Relaxed structures: Fm-3m CaO(100) on Fm-3m HoN(100)

5 cells of CaO(100) on 5 of HoN(100), with [03-1] along [01-3]; the film is strained by +1.1% and +1.1% in the plane and −0.3% along its normal. The learned potential PET-MAD placed the film on the substrate, for up to three pairs of terminations. DFT then relaxed up to 6 Å on each side of the interface, with the rest of the substrate held and the rest of the film rigid, and the same atoms of each slab alone.

The interface (40 Ca, 50 Ho, 50 N and 40 O atoms), relaxed in r2SCAN+rVV10:
180
Lattice="3.4255 6.8509 0 -6.8509 3.4255 0 0 0 56" pbc="T T F"
Ho -1.713 1.711 7.239
Ho -5.138 5.136 7.239
Ho -1.713 5.136 7.239
Ho 1.713 5.136 7.239
Ho -1.713 8.562 7.239
N -3.43 3.423 7.281
N -0.004 3.423 7.281
N -3.43 6.848 7.281
N -0.004 6.848 7.281
N 3.421 6.848 7.281
N -1.717 1.713 9.615
Ho -6.849 3.425 9.633
Ho -3.423 3.425 9.633
Ho 0.002 3.425 9.633
N -5.142 5.138 9.615
N -1.717 5.138 9.615
N 1.709 5.138 9.615
Ho -3.423 6.851 9.633
Ho 0.002 6.851 9.633
N -1.717 8.563 9.615
N 0 0 12.102
Ho -1.713 1.713 12.102
N -3.425 3.425 12.102
N 0 3.425 12.102
Ho -5.138 5.138 12.102
Ho -1.713 5.138 12.102
Ho 1.713 5.138 12.102
N -3.425 6.851 12.102
N 0 6.851 12.102
Ho -1.713 8.564 12.102
Ho 0 0 14.525
N -1.713 1.713 14.525
Ho -3.425 3.425 14.525
Ho 0 3.425 14.525
N -5.138 5.138 14.525
N -1.713 5.138 14.525
N 1.713 5.138 14.525
Ho -3.425 6.851 14.525
Ho 0 6.851 14.525
N -1.713 8.564 14.525
N 0 0 16.947
Ho -1.713 1.713 16.947
N -3.425 3.425 16.947
N 0 3.425 16.947
Ho -5.138 5.138 16.947
Ho -1.713 5.138 16.947
Ho 1.713 5.138 16.947
N -3.425 6.851 16.947
N 0 6.851 16.947
Ho -1.713 8.564 16.947
Ho 0 0 19.369
N -1.713 1.713 19.369
Ho -3.425 3.425 19.369
Ho 0 3.425 19.369
N -5.138 5.138 19.369
N -1.713 5.138 19.369
N 1.713 5.138 19.369
Ho -3.425 6.851 19.369
Ho 0 6.851 19.369
N -1.713 8.564 19.369
N 0 0 21.791
Ho -1.713 1.713 21.791
N -3.425 3.425 21.791
N 0 3.425 21.791
Ho -5.138 5.138 21.791
Ho -1.713 5.138 21.791
Ho 1.713 5.138 21.791
N -3.425 6.851 21.791
N 0 6.851 21.791
Ho -1.713 8.564 21.791
Ho 0 0 24.213
N -1.713 1.713 24.213
Ho -3.425 3.425 24.213
Ho 0 3.425 24.213
N -5.138 5.138 24.213
N -1.713 5.138 24.213
N 1.713 5.138 24.213
Ho -3.425 6.851 24.213
Ho 0 6.851 24.213
N -1.713 8.564 24.213
Ho -1.685 1.738 26.649
N 0 3.425 26.591
Ho -1.686 5.11 26.649
Ho 1.684 5.111 26.649
Ho -5.164 5.166 26.649
Ho -1.712 8.563 26.621
N -3.434 3.42 26.665
N -3.418 6.856 26.665
N -0.006 6.859 26.665
N -3.42 10.268 26.666
N -1.669 1.694 28.969
Ho -3.467 3.449 28.963
N -1.732 5.093 28.969
N -5.12 5.183 28.97
N 1.667 5.157 28.969
Ho -3.385 6.827 28.964
Ho 3.402 6.809 28.962
Ho 0.024 6.891 28.965
N -1.714 8.562 29.012
Ho -0.001 3.423 29.237
O -0.003 3.412 31.767
Ca -1.716 8.549 31.938
Ca -0.413 1.028 32.062
Ca -2.385 3.819 32.062
O -4.732 4.057 32.101
Ca 0.406 5.792 32.061
O -2.125 6.188 32.103
Ca -4.472 6.425 32.06
O 0.644 8.138 32.101
O -4.075 8.956 32.103
O -0.348 1.05 34.381
Ca -0.003 3.41 34.429
O -2.363 3.755 34.381
Ca -4.799 4.066 34.397
O 0.342 5.769 34.382
Ca -2.058 6.179 34.397
O -4.495 6.489 34.381
Ca 0.653 8.205 34.397
O -1.715 8.548 34.428
Ca -4.085 8.89 34.397
Ca -0.345 1.012 36.777
O -0.003 3.41 36.777
Ca -2.401 3.752 36.777
O -4.799 4.095 36.777
Ca 0.34 5.807 36.777
O -2.058 6.15 36.777
Ca -4.456 6.492 36.777
O 0.682 8.205 36.777
Ca -1.716 8.548 36.777
O -4.114 8.89 36.777
O -0.345 1.012 39.167
Ca -0.003 3.41 39.167
O -2.401 3.752 39.167
Ca -4.799 4.095 39.167
O 0.34 5.807 39.167
Ca -2.058 6.15 39.167
O -4.456 6.492 39.167
Ca 0.682 8.205 39.167
O -1.716 8.548 39.167
Ca -4.114 8.89 39.167
Ca -0.345 1.012 41.557
O -0.003 3.41 41.557
Ca -2.401 3.752 41.557
O -4.799 4.095 41.557
Ca 0.34 5.807 41.557
O -2.058 6.15 41.557
Ca -4.456 6.492 41.557
O 0.682 8.205 41.557
Ca -1.716 8.548 41.557
O -4.114 8.89 41.557
O -0.345 1.012 43.947
Ca -0.003 3.41 43.947
O -2.401 3.752 43.947
Ca -4.799 4.095 43.947
O 0.34 5.807 43.947
Ca -2.058 6.15 43.947
O -4.456 6.492 43.947
Ca 0.682 8.205 43.947
O -1.716 8.548 43.947
Ca -4.114 8.89 43.947
Ca -0.344 1.011 46.327
O -0.005 3.409 46.319
Ca -2.399 3.752 46.327
O -4.8 4.094 46.319
Ca 0.341 5.807 46.327
O -2.06 6.149 46.319
Ca -4.454 6.492 46.327
O 0.68 8.204 46.319
Ca -1.714 8.547 46.327
O -4.115 8.889 46.319
O -0.347 1.008 48.65
Ca -0.002 3.407 48.677
O -2.402 3.749 48.65
Ca -4.798 4.092 48.677
O 0.339 5.804 48.65
Ca -2.057 6.147 48.677
O -4.457 6.489 48.65
Ca 0.683 8.203 48.677
O -1.717 8.544 48.65
Ca -4.112 8.888 48.677

The strained slab of Fm-3m CaO(100) alone (40 Ca and 40 O atoms), relaxed in r2SCAN+rVV10:
80
Lattice="3.4255 6.8509 0 -6.8509 3.4255 0 0 0 30.24" pbc="T T F"
Ca -0.345 1.009 6.814
O -0.003 3.406 6.834
Ca -2.401 3.749 6.814
O -4.799 4.092 6.834
Ca 0.34 5.804 6.814
O -2.059 6.147 6.834
Ca -4.456 6.49 6.814
O 0.682 8.202 6.834
Ca -1.715 8.545 6.814
O -4.114 8.887 6.834
O -0.346 1.009 9.15
O -2.401 3.75 9.15
O 0.339 5.805 9.15
O -4.456 6.49 9.15
O -1.716 8.545 9.15
Ca -0.003 3.407 9.16
Ca -4.799 4.092 9.16
Ca -2.058 6.147 9.16
Ca 0.682 8.203 9.16
Ca -4.113 8.888 9.16
Ca -0.345 1.01 11.535
O -0.003 3.408 11.535
Ca -2.401 3.75 11.535
O -4.798 4.093 11.535
Ca 0.34 5.806 11.535
O -2.058 6.148 11.535
Ca -4.456 6.491 11.535
O 0.682 8.203 11.535
Ca -1.716 8.546 11.535
O -4.113 8.889 11.535
O -0.345 1.01 13.926
Ca -0.003 3.408 13.926
O -2.401 3.75 13.926
Ca -4.798 4.093 13.926
O 0.34 5.806 13.926
Ca -2.058 6.148 13.926
O -4.456 6.491 13.926
Ca 0.682 8.203 13.926
O -1.716 8.546 13.926
Ca -4.113 8.889 13.926
Ca -0.345 1.01 16.316
O -0.003 3.408 16.316
Ca -2.401 3.75 16.316
O -4.798 4.093 16.316
Ca 0.34 5.806 16.316
O -2.058 6.148 16.316
Ca -4.456 6.491 16.316
O 0.682 8.203 16.316
Ca -1.716 8.546 16.316
O -4.113 8.889 16.316
O -0.345 1.01 18.706
Ca -0.003 3.408 18.706
O -2.401 3.75 18.706
Ca -4.798 4.093 18.706
O 0.34 5.806 18.706
Ca -2.058 6.148 18.706
O -4.456 6.491 18.706
Ca 0.682 8.203 18.706
O -1.716 8.546 18.706
Ca -4.113 8.889 18.706
Ca -0.344 1.01 21.086
O -0.004 3.407 21.078
Ca -2.399 3.75 21.086
O -4.8 4.092 21.078
Ca 0.341 5.805 21.086
O -2.06 6.147 21.078
Ca -4.454 6.49 21.086
O 0.681 8.202 21.078
Ca -1.714 8.545 21.086
O -4.115 8.887 21.078
O -0.346 1.006 23.409
Ca -0.002 3.405 23.436
O -2.402 3.747 23.409
Ca -4.797 4.09 23.436
O 0.339 5.802 23.409
Ca -2.057 6.145 23.436
O -4.457 6.487 23.409
Ca 0.683 8.201 23.436
O -1.717 8.542 23.409
Ca -4.112 8.886 23.436
